Relaxed structures: amorphous SiO2/HfO2 with an oxide layer of 75% Na and 25% Al

Each slab has the added oxide between SiO2 below and HfO2 above. Learned potentials melted, quenched and relaxed it. DFT then relaxed only its middle, for up to 12 steps.

A slab (Al2Hf24Na6O102Si24), relaxed in r2SCAN:
158
Lattice="10.5 0 0 0 10.5 0 0 0 28" pbc="T T F"
O 6.88 1.986 5.295
O 9.453 3.037 5.285
O 0.9 5.006 5.388
O 8.8 5.603 5.509
O 7.811 8.13 5.53
O 8.746 0.333 5.668
O 3.539 5.602 5.686
O 6.226 5.941 5.788
O 4.389 0.881 5.947
Si 8.409 1.913 5.871
Si 9.922 4.499 5.905
O 1.839 7.519 5.899
O 4.967 3.49 5.994
Si 7.684 6.596 6.132
Si 5.539 1.998 6.218
Si 2.026 5.938 6.152
O 10.185 8.838 6.218
O 2.057 10.131 6.199
Si 4.941 5.082 6.305
Si 8.664 9.329 6.278
Si 1.22 8.806 6.642
Si 3.386 0.126 6.989
O 8.416 2.32 7.442
O 10.035 4.465 7.534
O 7.998 6.759 7.746
O 3.985 9.291 7.675
O 5.978 1.661 7.764
O 1.813 5.718 7.753
O 8.048 9.364 7.799
O 4.933 5.23 7.908
O 3.024 1.074 8.232
O 1.68 3.224 8.331
O 1.264 8.725 8.263
Si 0.859 4.606 8.448
O 5.887 7.891 8.457
Si 7.259 2.281 8.557
Si 7.469 8.053 8.598
Si 4.512 8.521 8.976
O 6.798 3.755 9.081
Si 2.79 2.336 9.185
Si 5.256 4.322 9.194
O 4.192 3.132 9.34
Na 8.518 5.241 9.609
O 7.692 1.33 9.693
Si 0.543 9.199 9.739
O 0.28 4.962 9.883
O 3.678 7.425 9.864
O 9.93 10.443 9.898
O 10.356 7.86 10.249
O 7.678 8.235 10.153
O 5.254 9.521 10.155
O 5.255 5.324 10.446
Si 8.732 0.707 10.738
O 2.392 1.772 10.663
O 2.67 5.087 10.671
O 1.716 9.777 10.742
Si 3.902 6.119 10.909
Si 6.644 9.119 11.11
Si 1.159 5.084 11.272
O 9.209 2.051 11.543
O 8.789 6.09 11.551
O 7.677 10.317 11.578
Si 1.931 0.595 11.716
Si 9.909 7.181 11.732
Na 3.889 8.746 11.902
O 0.85 3.716 12.029
O 0.868 6.42 12.072
O 6.112 8.34 12.344
O 4.035 6.473 12.425
O 0.739 1.202 12.649
Si 10.353 2.588 12.581
O 9.707 8.363 12.792
O 2.933 0.037 12.865
Na 7.024 6.31 12.867
O 9.804 3.082 14.003
O 3.72 8.448 14.13
Al 4.064 6.696 14.2
Si 2.7 9.685 14.323
Na 5.935 9.086 14.362
O 9.484 6.17 14.48
O 1.159 9.22 14.647
Na 9.852 0.784 14.848
O 5.705 6.335 14.839
Hf 9.711 8.109 14.802
O 2.705 5.912 14.936
O 8.296 9.534 14.97
Al 9.594 4.544 15.071
O 3.107 0.029 15.62
O 8.154 4.276 16.047
O 0.32 4.559 16.383
O 8.301 7.614 16.543
O 6.02 0.9 16.642
Hf 1.79 6.148 16.622
Hf 6.741 6.152 16.571
O 0.378 7.876 16.626
O 5.859 8.255 16.62
O 0.666 0.732 16.689
O 8.505 1.076 16.672
Na 1.844 2.707 16.654
O 5.802 4.235 16.745
Hf 7.42 9.726 16.829
Hf 7.213 2.657 17.024
Hf 1.801 9.567 17
O 2.964 7.736 17.138
O 2.907 5.024 17.698
O 3.591 2.453 17.899
Hf 4.72 0.907 18.216
Hf 9.927 0.969 18.211
Hf 4.641 8.146 18.19
O 3.428 9.889 18.247
Hf 4.528 4.181 18.262
Hf 9.872 4.386 18.273
O 8.494 5.904 18.327
Hf 9.585 7.638 18.252
O 8.751 9.568 18.283
O 8.614 2.812 18.419
O 5.604 6.248 18.393
O 0.593 6.162 18.65
O 6.021 2.584 18.737
O 0.615 2.681 18.7
O 0.726 9.664 18.726
O 6.008 9.682 18.719
O 4.781 0.907 20.35
O 10.03 0.904 20.346
O 10.029 4.399 20.342
O 4.779 7.904 20.349
O 10.027 7.903 20.342
O 4.779 4.404 20.35
O 2.06 0.903 20.541
O 7.31 0.909 20.544
O 2.059 4.406 20.537
O 7.308 4.407 20.544
O 2.059 7.904 20.542
O 7.309 7.907 20.549
Hf 0.945 2.654 20.823
Hf 6.194 2.657 20.833
Hf 0.946 6.152 20.824
Hf 6.197 6.156 20.834
Hf 0.947 9.654 20.825
Hf 6.197 9.658 20.832
Hf 3.532 0.904 21.933
Hf 8.784 0.906 21.933
Hf 3.53 4.404 21.933
Hf 8.784 4.404 21.931
Hf 3.533 7.903 21.934
Hf 8.787 7.904 21.933
O 2.387 2.656 22.349
O 4.83 2.654 22.309
O 10.082 2.655 22.302
O 4.831 6.155 22.308
O 10.082 6.152 22.299
O 10.082 9.649 22.301
O 4.83 9.653 22.305
O 7.639 2.657 22.358
O 2.388 6.154 22.354
O 7.641 6.155 22.36
O 2.388 9.655 22.355
O 7.641 9.66 22.359

A slab (Al2Hf24Na6O102Si24), relaxed in r2SCAN:
158
Lattice="10.5 0 0 0 10.5 0 0 0 29" pbc="T T F"
O 8.882 0.385 5.334
O 0.942 1.291 5.428
O 6.196 0.616 5.647
O 3.593 0.827 5.561
O 0.524 9.231 5.557
O 0.556 6.672 5.789
Si 10.387 0.167 5.914
O 7.774 2.646 6.127
O 2.601 3.229 6.07
Si 7.65 1.052 6.18
Si 2.325 1.642 6.17
O 9.667 4.363 6.286
O 2.803 8.039 6.293
Si 1.197 8.036 6.41
Si 4.857 0.524 6.545
O 5.389 7.23 6.476
O 7.023 5.058 6.55
Si 8.195 3.984 6.906
O 4.294 5.002 6.881
Si 0.125 5.529 6.855
Si 5.708 5.776 7.138
Si 4.173 8.086 7.154
O 4.696 9.592 7.246
Si 2.924 4.26 7.285
O 10.269 0.291 7.525
O 1.544 5.079 7.515
O 7.701 0.554 7.732
O 2.305 1.253 7.774
O 4.858 1.587 7.803
O 9.619 6.216 7.949
O 0.794 8.129 8.007
O 8.791 8.791 8.429
Si 8.999 10.402 8.435
O 8.339 3.732 8.503
O 3.883 7.493 8.648
Si 3.509 1.893 8.68
O 3.242 3.494 8.69
O 5.988 5.991 8.726
Si 9.894 7.629 8.685
Na 2.625 9.458 9.609
Si 4.877 6.693 9.693
O 9.242 0.55 9.904
Si 8.647 3.357 10.017
O 3.117 1.498 10.191
O 10.02 7.237 10.242
O 4.713 10.045 10.169
O 10.199 3.441 10.323
O 3.934 5.556 10.326
O 2.185 7.54 10.711
O 1.306 5.297 10.904
O 5.467 7.593 10.882
O 0.509 9.369 10.947
O 7.525 3.166 11.04
Si 2.703 6.065 11.25
Si 10.104 0.155 11.284
Si 0.659 7.782 11.302
Na 6.004 1.419 11.421
Si 5.137 9.161 11.383
O 0.776 1.226 11.515
Si 2.333 1.677 11.615
Si 0.672 3.988 11.566
O 2.064 3.225 11.929
O 6.457 9.76 12.09
O 9.086 0.029 12.486
O 4 9.012 12.604
O 3.261 0.992 12.71
O 10.165 4.145 12.802
O 3.146 6.09 12.765
O 0.68 7.314 12.803
Na 7.87 5.425 12.908
O 8.376 7.688 12.984
Al 7.868 9.318 12.965
Si 3.396 10.135 13.663
Al 1.904 6.682 13.937
Na 4.879 7.144 13.959
O 1.901 9.866 14.192
Na 8.974 1.309 14.441
Si 10.425 4.501 14.449
O 1.388 5.13 14.554
O 7.618 9.444 14.725
O 9.297 5.587 14.761
O 4.463 10.387 14.81
O 6.738 1.613 15.042
O 6.765 6.534 15.047
Hf 8.665 7.468 15.003
O 2.919 7.491 15.058
O 10.224 3.139 15.245
O 10.462 8.396 15.273
Si 0.957 9.632 15.543
O 0.141 0.505 15.778
Hf 6.129 10.113 15.855
Na 3.001 4.53 16.033
Hf 6.745 2.594 16.699
O 5.304 8.455 16.75
O 2.109 2.615 16.93
O 1.897 9.373 16.882
Hf 0.214 2.16 16.996
O 4.476 5.961 17.017
Hf 6.363 6.452 16.986
Hf 3.306 7.584 17.008
O 8.11 7.729 17.013
O 4.856 2.854 17.076
O 7.333 4.575 17.067
O 8.701 2.363 17.388
O 1.758 6.263 17.375
O 6.756 0.635 17.464
Hf 3.443 2.561 18.348
O 0.04 3.794 18.456
O 10.389 0.702 18.56
Hf 8.521 4.327 18.738
Hf 8.329 0.849 18.853
Hf 1.499 9.703 18.927
O 2.949 0.755 19.047
Hf 1.16 5.495 18.99
O 9.67 6.001 19.009
Hf 8.665 7.769 18.957
O 2.928 8.149 18.998
O 2.863 4.309 19.101
O 7.07 6.202 19.101
O 10.465 8.518 19.126
O 7.241 2.636 19.27
O 7.542 9.532 19.339
O 4.696 2.599 20.226
O 4.637 6.129 20.471
O 4.719 9.611 20.457
O 8.145 4.397 20.822
O 8.115 0.928 20.884
O 2.095 6.056 20.883
O 8.095 7.737 20.938
Hf 3.721 7.881 20.93
Hf 3.704 0.847 21.026
Hf 3.701 4.366 21.017
O 2.172 9.668 20.957
O 2.355 2.591 21.07
Hf 6.613 2.61 21.249
Hf 6.612 6.114 21.249
Hf 6.613 9.611 21.252
O 5.722 0.861 21.874
O 10.198 2.602 21.905
O 5.724 4.362 21.867
O 10.197 6.107 21.908
O 5.722 7.861 21.876
O 10.197 9.605 21.917
Hf 9.134 0.859 22.622
Hf 9.136 4.36 22.609
Hf 9.135 7.86 22.617
O 2.775 0.857 22.795
Hf 1.448 2.607 22.842
O 2.777 4.361 22.794
Hf 1.449 6.108 22.844
O 2.779 7.86 22.805
Hf 1.449 9.605 22.847
O 7.92 2.609 22.968
O 7.918 6.104 22.964
O 7.918 9.605 22.975
O 0.409 0.86 23.691
O 0.409 4.355 23.681
O 0.408 7.854 23.689

A slab (Al2Hf24Na6O102Si24), relaxed in r2SCAN:
158
Lattice="10.5 0 0 0 10.5 0 0 0 28" pbc="T T F"
O 8.595 2.858 5.078
O 10.207 0.818 5.342
O 0.786 3.398 5.254
O 5.875 2.416 5.399
O 2.65 5.409 5.416
O 3.262 2.797 5.552
O 3.583 8.041 5.626
O 1.741 9.798 5.618
Si 10.053 2.413 5.68
O 4.184 0.282 5.838
Si 7.246 3.088 5.979
Si 2.167 3.931 5.957
O 9.866 8.601 6.036
Si 4.482 1.883 6.083
O 5.073 6.066 6.19
Si 3.532 6.531 6.23
O 7.477 7.368 6.228
Si 3.209 9.513 6.213
Si 0.245 10.005 6.152
O 7.181 4.684 6.261
Si 6.567 6.095 6.764
Si 8.673 8.107 7.06
O 10.048 2.59 7.29
O 7.49 2.323 7.388
O 2.063 4.099 7.592
O 4.572 2.184 7.672
O 0.291 10.341 7.742
O 2.935 6.519 7.75
O 3.147 9.309 7.816
O 8.343 9.506 7.855
Si 8.811 2.454 8.31
O 8.938 7.068 8.329
O 6.499 6.269 8.386
Si 2.335 5.307 8.662
Si 9.527 10.202 8.752
O 5.185 0.04 9.061
Si 4.508 1.532 9.126
O 9.177 1.222 9.231
O 8.835 3.768 9.213
Si 3.679 9.875 9.221
O 2.989 0.893 9.431
Si 7.703 6.772 9.373
O 1.045 5.802 9.479
O 3.498 4.965 9.741
O 7.238 8.15 9.997
O 9.396 9.472 10.184
O 4.966 2.445 10.363
O 3.544 8.989 10.529
Na 1.036 1.55 10.593
O 8.027 5.691 10.576
Si 8.822 4.278 10.737
Si 0.781 5.836 11.086
Si 7.687 9.309 11.079
Si 3.755 5.602 11.228
O 7.645 0.471 11.302
O 10.318 4.539 11.349
O 4.678 6.896 11.322
O 10.492 7.143 11.539
Si 4.23 2.895 11.739
O 8.211 3.089 11.659
Si 4.588 8.494 11.744
O 6.027 9.241 11.718
O 2.61 2.735 11.782
O 2.235 5.794 11.839
O 4.599 4.462 12.022
Si 8.365 1.545 12.259
O 9.963 1.102 12.425
O 8.336 8.565 12.406
Si 9.75 7.883 12.778
O 4.616 2.154 13.128
O 4.073 8.689 13.222
O 0.267 9.073 13.225
Si 0.097 0.139 13.629
Na 5.601 0.173 13.569
O 7.673 1.608 13.701
O 1.667 0.544 13.757
Hf 2.576 2.224 13.811
O 9.507 6.858 13.968
Na 6.444 3.573 14.06
Na 6.371 8.02 14.059
Na 2.298 8.161 14.393
O 1.134 3.285 14.685
O 9.777 0.336 14.97
Al 0.592 4.758 15.423
O 6.789 9.875 15.437
O 1.511 6.232 15.527
O 7.113 6.432 15.511
Al 8.853 6.505 15.538
Hf 7.984 1.006 15.699
O 3.258 2.122 15.68
O 9.403 4.868 15.848
O 6.529 2.356 15.983
Hf 1.491 2.325 16.808
O 9.736 7.426 16.827
O 9.236 2.272 16.989
O 4.861 4.493 16.986
O 4.946 7.699 16.977
Hf 4.915 2.243 17.065
O 4.717 0.329 17.166
O 0.875 4.259 17.17
Hf 6.233 6.021 17.254
Hf 6.133 9.451 17.338
Hf 1.19 6.705 17.434
O 0.892 0.659 17.57
O 7.888 0.109 17.686
O 2.192 8.332 17.823
Hf 9.45 4.089 18.017
O 2.855 2.686 18.137
O 7.818 5.17 18.103
O 7.204 7.806 18.105
Hf 9.636 0.763 18.544
O 2.628 5.902 18.585
Hf 3.866 7.68 18.706
Hf 9.016 7.664 18.73
Na 2.923 0.264 18.796
Hf 3.862 4.325 18.79
O 5.238 2.72 19.032
O 10.315 6.039 18.985
O 10.05 9.335 19.134
O 10.276 2.583 19.206
O 5.143 6.007 19.153
O 5.037 9.262 19.171
O 3.865 0.705 20.814
O 9.116 0.71 20.808
O 3.861 4.208 20.811
O 9.11 4.21 20.809
O 3.864 7.708 20.814
O 9.113 7.702 20.811
O 1.141 0.703 21.01
O 6.393 0.705 21
O 1.139 4.205 21.014
O 6.389 4.205 21.002
O 1.141 7.698 21.012
O 6.39 7.705 21.002
Hf 0.026 2.454 21.295
Hf 5.275 2.454 21.292
Hf 0.024 5.951 21.301
Hf 5.274 5.954 21.291
Hf 0.028 9.452 21.295
Hf 5.274 9.455 21.296
Hf 2.612 0.702 22.399
Hf 7.862 0.705 22.391
Hf 2.613 4.202 22.4
Hf 7.859 4.204 22.393
Hf 2.612 7.701 22.401
Hf 7.86 7.703 22.393
O 1.464 2.453 22.826
O 3.905 2.453 22.765
O 6.712 2.454 22.819
O 9.153 2.456 22.764
O 1.465 5.951 22.832
O 3.908 5.954 22.768
O 6.713 5.955 22.817
O 9.154 5.953 22.773
O 1.463 9.45 22.824
O 3.906 9.456 22.771
O 6.713 9.455 22.819
O 9.154 9.457 22.762

A slab (Al2Hf24Na6O102Si24), relaxed in r2SCAN:
158
Lattice="10.5 0 0 0 10.5 0 0 0 28" pbc="T T F"
O 2.804 2.815 5.206
O 8.186 3.61 5.187
O 4.209 0.537 5.417
O 5.684 2.677 5.354
O 9.304 6.249 5.444
O 0.268 4.088 5.527
O 7.726 0.898 5.571
O 0.856 7.983 5.629
Si 4.201 2.12 5.779
O 6.186 9.282 5.85
Si 7.235 2.443 5.862
Si 9.264 4.665 5.861
O 3.549 8.567 5.937
O 8.827 8.846 5.87
Si 1.425 3.113 6.098
Si 9.853 7.605 6.18
Si 4.667 9.713 6.238
Si 7.643 9.903 6.263
O 0.707 1.694 6.492
Si 2.077 8.446 6.612
O 1.689 9.894 7.217
O 4.124 2.274 7.385
O 8.797 4.752 7.415
O 7.365 2.613 7.484
O 1.978 3.761 7.483
Si 0.971 0.713 7.774
O 2.145 7.383 7.845
O 10.065 7.369 7.806
O 4.688 10.034 7.826
O 7.71 10.076 7.873
Si 2.926 2.761 8.352
Si 7.881 3.848 8.402
O 10.11 0.345 8.537
O 1.993 1.491 8.782
Si 0.854 7.152 8.81
O 6.771 4.796 9.139
Si 8.741 10.193 9.11
Si 4.869 9.779 9.404
O 3.611 3.569 9.533
O 6.055 8.697 9.475
O 8.823 3.287 9.601
O 0.918 5.705 9.57
O 8.644 8.675 9.723
O 0.815 8.277 9.96
O 5.089 0.751 10.102
O 8.271 0.633 10.329
O 3.713 9.104 10.34
Si 7.25 8.412 10.518
Si 6.613 5.309 10.683
O 7.045 6.846 10.96
Si 3.841 3.983 11.056
Si 1.023 5.3 11.149
Si 8.91 3.472 11.21
O 5.078 5.04 11.169
O 10.321 4.268 11.546
O 7.612 4.414 11.622
O 2.429 4.582 11.58
Si 0.748 8.22 11.578
Si 4.989 1.207 11.663
O 7.103 9.446 11.75
Si 7.897 0.632 11.947
O 4.238 2.646 11.883
O 0.966 6.661 12.008
Si 3.488 9.155 11.966
O 8.875 2.163 12.128
O 9.84 8.722 12.121
O 1.888 9.189 12.157
O 6.467 1.404 12.259
O 4.121 0.097 12.488
O 4.106 7.962 12.85
O 8.561 0.068 13.374
Na 6.324 8.077 13.387
Si 9.315 9.117 13.615
Na 0.138 3.518 13.801
Na 6.265 3.952 13.871
O 8.334 7.959 14.144
O 9.921 5.493 14.643
O 0.003 9.314 14.622
O 4.556 5.481 14.85
Hf 3.713 7.56 14.876
Na 4.158 0.358 15.007
Al 8.637 6.559 15.142
O 2.591 9.074 15.098
O 5.941 2.211 15.303
Na 8.038 1.019 15.401
O 7.126 5.742 15.395
O 5.408 8.686 15.388
Al 3.12 4.702 15.523
O 2.191 6.26 15.487
O 1.647 3.776 15.552
Hf 0.453 5.391 16.332
Hf 1.028 9.454 16.339
O 9.46 7.018 16.706
Hf 5.739 5.61 16.762
O 9.953 0.225 16.884
O 2.238 0.396 16.91
O 4.138 3.965 16.873
Na 0.699 2.134 16.977
O 9.765 3.896 16.974
O 4.222 7.177 17.002
Hf 5.761 2.324 17.179
O 4.944 0.382 17.272
Hf 5.587 8.888 17.357
O 7.588 1.773 17.721
O 6.694 4.153 17.776
O 1.515 8.192 17.783
O 6.655 7.055 17.871
O 7.433 9.416 17.893
O 1.813 5.414 18.134
Hf 8.834 0.307 18.478
Hf 3.284 0.598 18.548
Hf 8.575 3.702 18.493
Hf 8.552 7.441 18.488
Hf 2.949 7.146 18.6
O 2.041 2.205 18.726
Hf 3.033 3.878 18.665
O 4.536 2.224 19.016
O 4.161 9.025 18.96
O 9.66 2.099 19.136
O 4.288 5.557 19.111
O 9.268 5.604 19.057
O 9.666 9.017 19.121
O 3.154 0.347 20.714
O 8.405 0.34 20.714
O 3.15 3.835 20.71
O 8.401 3.843 20.714
O 3.156 7.341 20.709
O 8.404 7.34 20.715
O 0.431 0.34 20.912
O 5.683 0.341 20.905
O 0.429 3.841 20.91
O 5.679 3.839 20.907
O 0.432 7.339 20.904
O 5.682 7.341 20.911
Hf 4.564 2.089 21.198
Hf 9.817 2.09 21.198
Hf 4.568 5.59 21.193
Hf 9.815 5.59 21.198
Hf 4.569 9.092 21.195
Hf 9.817 9.089 21.198
Hf 1.903 0.34 22.299
Hf 7.152 0.34 22.298
Hf 1.902 3.839 22.297
Hf 7.15 3.839 22.298
Hf 1.903 7.338 22.293
Hf 7.154 7.339 22.301
O 0.754 2.091 22.725
O 3.196 2.091 22.673
O 6.003 2.089 22.724
O 8.444 2.092 22.669
O 0.756 5.593 22.723
O 3.197 5.589 22.664
O 6.005 5.59 22.722
O 8.447 5.592 22.673
O 0.756 9.087 22.724
O 3.197 9.092 22.665
O 6.006 9.093 22.726
O 8.447 9.09 22.671

A slab (Al2Hf24Na6O102Si24), relaxed in r2SCAN:
158
Lattice="10.5 0 0 0 10.5 0 0 0 28" pbc="T T F"
O 7.322 1.73 5.191
O 6.641 9.567 5.271
O 9.236 10.458 5.3
O 0.609 8.67 5.416
O 7.77 4.581 5.509
O 7.495 7.1 5.457
Si 7.697 0.242 5.743
O 1.306 0.767 5.659
O 10.034 6.24 5.722
O 2.22 6.694 5.916
O 4.83 7.526 5.858
Si 6.352 8.117 6.003
Si 0.179 10.134 5.954
O 3.028 2.708 6.13
Si 7.357 3.101 6.097
Si 8.454 5.959 6.099
O 4.219 4.967 6.219
Si 0.727 7.261 6.217
Si 3.73 6.478 6.483
O 5.844 3.1 6.715
Si 1.938 1.7 6.831
Si 4.263 3.494 6.886
O 8.655 2.882 7.026
O 7.672 0.173 7.377
O 0.671 2.4 7.632
O 6.643 8.289 7.586
O 0.143 10.117 7.584
O 8.443 6.073 7.732
O 0.541 7.594 7.817
O 2.887 0.908 7.918
O 3.634 6.554 8.081
Si 9.725 2.888 8.213
Si 7.491 9.409 8.386
O 3.903 3.24 8.478
Si 0.024 8.908 8.665
O 10.012 4.357 8.848
O 8.898 8.693 8.758
Si 3.651 1.714 9.119
Si 8.865 5.463 9.189
O 4.508 8.771 9.303
O 9.125 1.894 9.379
Si 3.978 7.238 9.499
O 4.895 0.774 9.579
O 7.3 10.346 9.742
O 7.561 4.825 9.834
O 5.025 6.189 10.049
O 0.553 9.208 10.125
O 9.568 6.391 10.311
Si 8.222 1.028 10.428
O 2.9 2.049 10.543
Na 3.418 4.503 10.464
O 2.753 7.32 10.53
Si 4.777 9.872 10.453
Al 6.308 5.401 10.844
O 9.37 0.33 11.394
O 7.341 1.98 11.386
O 5.515 3.959 11.443
O 3.435 10.137 11.418
O 5.869 9.215 11.463
Si 10.238 9.463 11.551
Si 9.762 6.703 11.902
Si 3.37 1.238 11.961
O 6.696 6.631 12.043
O 9.244 8.27 11.989
Si 6.094 2.665 12.208
O 0.854 6.72 12.233
O 4.934 1.523 12.255
Hf 2.303 8.013 12.363
Na 0.221 1.792 12.546
Si 5.913 7.95 12.488
O 0.999 9.533 12.54
O 4.33 7.566 12.814
O 9.065 5.738 12.971
O 2.434 1.719 13.128
O 6.368 3.134 13.73
O 9.8 3.238 14.033
O 6.3 8.364 14.013
Na 6.883 5.451 14.134
Al 9.696 4.929 14.4
O 3.643 9.974 14.364
Na 1.782 3.539 14.515
O 2.525 7.426 14.483
O 0.485 0.773 14.597
O 7.835 0.945 14.676
Hf 4.417 8.288 14.848
O 0.761 5.511 14.857
Hf 2.314 0.659 15.25
Hf 9.535 1.803 15.422
Hf 6.454 2.041 15.467
Si 1.924 6.329 15.577
Na 7.666 9.269 15.622
O 8.592 5.25 15.735
O 3.132 5.282 15.907
O 3.126 2.341 15.987
O 5.489 0.572 16.427
O 0.382 2.849 16.544
O 5.156 7.621 16.537
O 7.924 2.61 16.728
O 5.647 3.706 16.686
O 1.82 9.943 16.707
O 9.498 10.438 16.694
O 9.125 7.549 16.802
O 1.426 7.161 16.873
Hf 3.653 3.794 17.177
Si 8.725 6.02 17.157
Hf 0.225 8.828 17.171
O 7.29 5.844 17.976
O 7.133 9.505 18.166
Hf 0.316 3.592 18.297
O 2.152 4.21 18.346
O 9.746 5.289 18.268
Hf 5.533 0.213 18.367
Hf 6.566 3.417 18.422
Hf 5.755 7.213 18.361
Hf 8.695 0.289 18.477
O 4.734 2.31 18.73
O 7.127 1.581 18.838
O 4.67 5.592 18.789
Na 2.278 6.512 18.838
O 4.647 8.949 18.917
O 9.948 9.193 18.934
O 9.824 1.961 18.967
O 5.952 0.251 20.549
O 5.95 3.753 20.549
O 5.951 7.25 20.547
O 0.703 0.25 20.559
O 0.701 3.748 20.556
O 0.703 7.254 20.555
O 3.424 0.254 20.742
O 8.677 0.251 20.749
O 3.42 3.751 20.741
O 8.675 3.753 20.749
O 3.425 7.252 20.749
O 8.673 7.255 20.744
Hf 4.54 2.003 21.028
Hf 9.792 2.002 21.041
Hf 4.538 5.501 21.03
Hf 9.788 5.505 21.034
Hf 4.541 9.003 21.029
Hf 9.793 9.002 21.04
Hf 7.204 0.25 22.135
Hf 1.959 0.251 22.14
Hf 1.954 3.75 22.139
Hf 7.201 3.751 22.135
Hf 1.954 7.251 22.139
Hf 7.201 7.251 22.134
O 0.66 2.003 22.516
O 5.908 2.004 22.502
O 0.656 5.506 22.507
O 5.904 5.502 22.506
O 0.662 9.001 22.514
O 5.909 9.003 22.503
O 3.104 2.002 22.558
O 8.349 2.001 22.562
O 3.099 5.498 22.559
O 8.347 5.504 22.558
O 3.105 9.005 22.558
O 8.35 8.999 22.562

A slab (Al2Hf24Na6O102Si24), relaxed in r2SCAN:
158
Lattice="10.5 0 0 0 10.5 0 0 0 28" pbc="T T F"
O 2.17 0.05 5.135
O 9.89 1.242 5.095
O 4.675 0.869 5.161
O 7.197 1.579 5.338
O 4.207 8.718 5.497
O 5.341 3.475 5.616
Si 0.76 0.581 5.788
Si 3.661 10.243 5.765
Si 5.706 1.906 5.88
O 4.379 6.017 5.874
O 2.787 3.875 5.977
Si 8.631 1.666 6.088
Si 4.265 4.461 6.33
Si 4.683 7.5 6.487
O 0.191 9.733 6.495
O 0.354 4.46 6.645
O 1.183 1.843 6.713
O 8.65 3.185 6.677
O 6.298 7.531 6.749
Si 1.56 3.396 6.925
O 8.454 5.859 7.052
O 8.646 0.603 7.33
Si 9.352 4.511 7.281
O 3.704 10.429 7.39
O 5.608 1.663 7.497
Si 7.62 7.162 7.636
O 8.622 8.437 7.633
Si 9.533 9.768 7.637
O 3.813 7.754 7.843
O 4.452 4.374 7.954
Si 4.726 0.668 8.42
O 2.054 3.38 8.47
O 9.582 4.357 8.877
O 10.316 9.953 9.025
Si 3.258 4.294 9.097
O 2.608 5.783 9.114
O 7.093 6.923 9.14
Si 3.283 7.229 9.274
O 5.755 10.212 9.28
O 3.793 1.39 9.529
O 10.494 6.728 9.819
Si 10.022 5.207 10.137
O 2.186 8.093 10.107
O 4.581 7.174 10.2
Si 6.151 7.043 10.445
Si 0.126 10.368 10.546
O 3.798 3.979 10.581
O 1.675 0.327 10.763
Si 3.204 0.847 10.949
Si 0.842 7.601 10.9
Si 5.906 10.022 10.908
O 9.516 0.962 10.974
O 0.666 4.403 10.961
O 7.562 3.042 11.103
O 8.77 5.404 11.108
O 6.276 5.62 11.201
O 6.475 8.486 11.218
O 0.054 8.945 11.381
O 4.366 10.272 11.459
O 6.998 0.52 11.603
Si 7.467 4.594 11.621
Si 8.232 1.653 11.761
O 3.062 2.003 12.05
Si 3.679 3.527 12.178
O 1.089 6.634 12.217
Si 1.022 4.988 12.44
O 2.476 4.461 12.876
O 8.739 2.031 13.213
O 4.902 3.565 13.158
O 7.574 4.711 13.215
Na 8.06 8.598 13.441
O 10.338 4.471 13.455
Si 8.899 5.131 14.066
O 9.134 6.699 14.089
Na 1.377 10.355 14.083
Na 6.708 2.734 14.442
O 9.97 9.307 14.531
Na 3.404 6.353 14.832
Hf 9.797 2.582 15.126
O 1.915 8.37 15.085
O 1.054 1.703 15.291
Na 3.948 3.508 15.439
O 8.639 4.306 15.402
Hf 0.049 7.481 15.355
O 7.602 9.196 15.647
O 8.42 1.338 15.671
O 1.183 5.837 15.696
Al 9.052 10.191 15.715
O 4.723 8.208 15.926
Hf 2.981 8.651 16.66
O 4.175 5.416 16.929
O 5.619 3.014 17.021
Na 6.722 5.012 17.018
O 9.621 7.284 17.049
Hf 6.322 8.822 17.047
O 10.259 10.466 17.039
O 10.335 3.117 17.058
O 2.727 0.02 17.248
O 2.498 3.419 17.154
O 5.689 0.252 17.344
Hf 1.394 1.689 17.423
Hf 1.71 5.272 17.613
Al 6.528 1.747 17.801
O 2.431 7.225 17.862
O 6.586 7.05 17.956
O 8.135 1.788 18.488
O 7.826 9.153 18.549
Hf 4.173 3.53 18.615
O 8.313 5.147 18.631
Hf 4.46 6.538 18.569
O 4.565 8.721 18.647
Hf 4.161 0.246 18.783
Hf 9.342 3.52 18.784
Hf 8.695 7.172 18.766
Hf 9.393 10.391 18.817
O 2.936 1.814 18.934
O 0.364 4.953 19.098
O 0.224 1.599 19.18
O 3.021 5.104 19.179
O 5.487 1.765 19.283
O 5.551 4.98 19.279
O 10.318 8.651 19.285
O 4.283 3.4 20.867
O 9.534 3.394 20.863
O 4.276 6.909 20.871
O 9.528 6.904 20.864
O 4.274 10.407 20.868
O 9.524 10.404 20.862
O 1.562 3.401 21.056
O 6.811 3.402 21.056
O 1.554 6.903 21.063
O 6.803 6.904 21.065
O 1.552 10.405 21.062
O 6.802 10.403 21.064
Hf 0.44 1.653 21.348
Hf 0.445 5.149 21.347
Hf 0.439 8.654 21.349
Hf 5.69 1.654 21.351
Hf 5.694 5.151 21.352
Hf 5.687 8.655 21.357
Hf 3.027 3.401 22.45
Hf 8.278 3.398 22.447
Hf 8.278 6.901 22.449
Hf 8.275 10.402 22.449
Hf 3.025 6.904 22.453
Hf 3.023 10.405 22.453
O 9.568 1.648 22.822
O 4.318 1.654 22.825
O 9.573 5.148 22.815
O 4.322 5.152 22.821
O 4.317 8.659 22.829
O 9.569 8.653 22.819
O 1.876 1.657 22.877
O 7.128 1.655 22.877
O 7.134 5.15 22.877
O 1.881 5.151 22.876
O 1.876 8.654 22.876
O 7.129 8.653 22.879
